Relaxed crystal structures

Y2Te2S (Cmcm), relaxed in r2SCAN+rVV10:
{"group": "Cmcm", "cell": {"a": 4.201, "b": 13.786, "c": 9.781}, "sites": [["Y", "4a", 0, 0, 0], ["Y", "4c", 0, 0.2784, 0.25], ["Te", "8f", 0, 0.3495, 0.5667], ["S", "4c", 0, 0.9093, 0.25]]}

Y2Te2S (Pnma), relaxed in r2SCAN+rVV10:
{"group": "Pnma", "cell": {"a": 11.627, "b": 4.09, "c": 11.254}, "sites": [["Y", "4c", 0.9913, 0.25, 0.333], ["Y", "4c", 0.2931, 0.25, 0.4856], ["Te", "4c", 0.0365, 0.25, 0.8716], ["S", "4c", 0.8864, 0.25, 0.5553], ["Te", "4c", 0.2302, 0.25, 0.1953]]}

Y2Te2S (Pnma), relaxed in r2SCAN+rVV10:
{"group": "Pnma", "cell": {"a": 12.605, "b": 4.138, "c": 11.299}, "sites": [["Y", "4c", 1.0162, 0.25, 0.3096], ["Y", "4c", 0.318, 0.25, 0.5389], ["Te", "4c", 0.0645, 0.25, 0.8652], ["Te", "4c", 0.8691, 0.25, 0.5335], ["S", "4c", 0.194, 0.25, 0.1908]]}

Y2Te2S (R-3m), relaxed in r2SCAN+rVV10:
{"group": "R-3m", "cell": {"a": 4.18, "c": 30.16}, "sites": [["S", "3a", 0, 0, 0], ["Y", "6c", 0, 0, 0.3895], ["Te", "6c", 0, 0, 0.221]]}

Y2Te2S (Pnma), relaxed in r2SCAN+rVV10:
{"group": "Pnma", "cell": {"a": 7.849, "b": 4.086, "c": 16.892}, "sites": [["Y", "4c", 0.1477, 0.25, 0.1882], ["Y", "4c", 0.7425, 0.25, 0.534], ["Te", "4c", 0.0105, 0.25, 0.3946], ["Te", "4c", 0.1464, 0.25, 0.7861], ["S", "4c", 0.8806, 0.25, 0.9364]]}

Y2Te2S (Pnma), relaxed in r2SCAN+rVV10:
{"group": "Pnma", "cell": {"a": 11.702, "b": 4.039, "c": 11.431}, "sites": [["Y", "4c", 0.9823, 0.25, 0.2996], ["Y", "4c", 0.3246, 0.25, 0.4935], ["S", "4c", 0.0437, 0.25, 0.8763], ["Te", "4c", 0.8795, 0.25, 0.553], ["Te", "4c", 0.222, 0.25, 0.1976]]}

Y2Te2S (P-4m2), relaxed in r2SCAN+rVV10:
{"group": "P-4m2", "cell": {"a": 4.133, "c": 8.189}, "sites": [["S", "1a", 0, 0, 0], ["Y", "2g", 0, 0.5, 0.2346], ["Te", "2g", 0, 0.5, 0.6369]]}

Y2Te2S (C2/m), relaxed in r2SCAN+rVV10:
{"group": "C2/m", "cell": {"a": 14.413, "b": 4.243, "c": 11.356, "beta": 113.77}, "sites": [["Y", "4i", 0.1547, 0, 0.8462], ["Y", "4i", 0.1754, 0, 0.3176], ["S", "4i", 0.2159, 0, 0.1048], ["Te", "4i", 0.1577, 0, 0.5778], ["Te", "4i", 0.4892, 0, 0.7994]]}

Y2Te2S (C2/c), relaxed in r2SCAN+rVV10:
{"group": "C2/c", "cell": {"a": 8.281, "b": 12.247, "c": 12.794, "beta": 103.83}, "sites": [["Y", "8f", 0.0741, 0.8752, 0.9225], ["Y", "8f", 0.2427, 0.8818, 0.2551], ["Te", "8f", 0.7381, 0.868, 0.7593], ["S", "8f", 0.0488, 0.0982, 0.8989], ["Te", "8f", 0.0726, 0.6257, 0.9265]]}

Y2Te2S (Pmmn), relaxed in r2SCAN+rVV10:
{"group": "Pmmn", "origin": 2, "cell": {"a": 4.241, "b": 13.224, "c": 11.405}, "sites": [["Y", "4e", 0.25, 0.4126, 0.8914], ["Y", "4e", 0.25, 0.4174, 0.356], ["S", "4e", 0.25, 0.4579, 0.123], ["Te", "4e", 0.25, 0.4155, 0.625], ["Te", "2b", 0.25, 0.75, 0.0714], ["Te", "2b", 0.25, 0.75, 0.6676]]}

Y2Te2S (Pbcn), relaxed in r2SCAN+rVV10:
{"group": "Pbcn", "cell": {"a": 11.181, "b": 7.455, "c": 7.395}, "sites": [["Y", "8d", 0.0941, 0.2284, 0.0278], ["Te", "8d", 0.157, 0.3886, 0.4059], ["S", "4c", 0, 0.9653, 0.25]]}
